Relaxed crystal structures

KTaN2 (I-42d), relaxed in r2SCAN+rVV10:
{"group": "I-42d", "cell": {"a": 5.808, "c": 8.562}, "sites": [["Ta", "4a", 0, 0, 0], ["K", "4b", 0, 0, 0.5], ["N", "8d", 0.1185, 0.25, 0.125]]}

BaCN2 (Pnnm), relaxed in r2SCAN+rVV10:
{"group": "Pnnm", "cell": {"a": 5.547, "b": 6.453, "c": 4.261}, "sites": [["Ba", "2a", 0, 0, 0], ["C", "2c", 0, 0.5, 0], ["N", "4g", 0.1927, 0.4047, 0]]}

BaCN2 (Pa-3), relaxed in r2SCAN+rVV10:
{"group": "Pa-3", "cell": {"a": 6.669}, "sites": [["Ba", "4a", 0, 0, 0], ["C", "4b", 0.5, 0.5, 0.5], ["N", "8c", 0.3932, 0.3932, 0.3932]]}

BaCN2 (Pnnm), relaxed in r2SCAN:
{"group": "Pnnm", "cell": {"a": 5.562, "b": 6.504, "c": 4.287}, "sites": [["Ba", "2a", 0, 0, 0], ["C", "2c", 0, 0.5, 0], ["N", "4g", 0.1917, 0.4048, 0]]}

SrCN2 (I4/mcm), relaxed in r2SCAN+rVV10:
{"group": "I4/mcm", "cell": {"a": 5.754, "c": 6.642}, "sites": [["Sr", "4a", 0, 0, 0.25], ["C", "4d", 0, 0.5, 0], ["N", "8h", 0.1511, 0.6511, 0]]}
